Relaxed point defects in Zr8C3N2 (C2/m)

Each is one defect in a periodic cell, named by the atoms that it adds and removes. Nearby atoms may have rearranged, and its site needn't be the most stable one. Unless it was free, the lattice is the bulk crystal's, which may come from another functional.

One interstitial Ga atom (C15GaN10Zr40), relaxed in r2SCAN with the lattice free:
66
Lattice="-7.6793 -3.3179 5.4562 9.4942 -0.0008 5.451 -5.7251 9.9544 0.0012" pbc="T T T"
Zr -1.881 -0.024 1.349
Zr 0.923 1.592 1.386
Zr -1.944 3.32 1.427
Zr -4.834 4.915 1.39
Zr -1.873 6.666 1.358
Zr -4.819 8.359 1.404
N -3.853 -0.04 2.649
C -0.976 1.647 2.639
N -3.847 3.316 2.611
N 1.929 3.314 2.631
C -0.977 4.992 2.645
N -3.855 6.677 2.645
N 1.886 0.002 2.692
C -6.699 4.972 2.696
C -6.699 8.294 2.688
C -0.977 8.303 2.694
Zr 0.056 3.316 3.834
Zr -5.729 0.001 3.919
Zr 5.723 -0.003 3.915
Zr -2.887 1.536 3.892
Zr -2.892 5.103 3.896
Zr -5.726 6.639 3.908
Zr -2.852 -1.604 3.977
Zr -0.068 0.002 3.988
Zr 2.856 1.707 3.969
Zr -5.775 3.319 4.005
Zr -8.562 4.924 3.998
Zr 2.848 4.901 3.99
Zr -0.089 6.64 4.003
Zr -2.878 8.257 3.972
C -1.937 -0.072 5.423
C -7.664 3.33 5.422
Ga -1.953 3.317 5.421
C 3.759 3.304 5.42
C -1.968 6.706 5.419
Zr -3.816 -0.006 6.839
Zr 4.657 1.71 6.843
Zr 1.869 3.315 6.837
Zr -1.028 -1.623 6.869
Zr 1.821 -0.005 6.934
Zr -1.014 1.53 6.945
Zr -6.754 1.733 6.851
Zr -6.762 4.927 6.872
Zr -1.019 5.098 6.949
Zr -9.629 6.637 6.927
Zr -3.838 6.632 6.853
Zr 1.823 6.632 6.922
Zr -1.054 8.238 6.865
Zr -3.962 3.318 7.007
C -2.929 -1.669 8.148
C 2.793 1.662 8.146
N -5.791 6.632 8.15
C 2.793 -1.66 8.154
N -0.05 -0.043 8.196
C -2.928 1.642 8.196
N -5.834 3.32 8.211
N -0.059 3.318 8.23
C -2.93 4.987 8.202
N -0.053 6.674 8.193
Zr 0.913 -1.726 9.438
Zr -1.961 3.314 9.414
Zr -2.032 -0.032 9.483
Zr 0.928 1.719 9.451
Zr -4.828 5.042 9.455
Zr -2.024 6.658 9.492
C -3.908 6.635 10.875
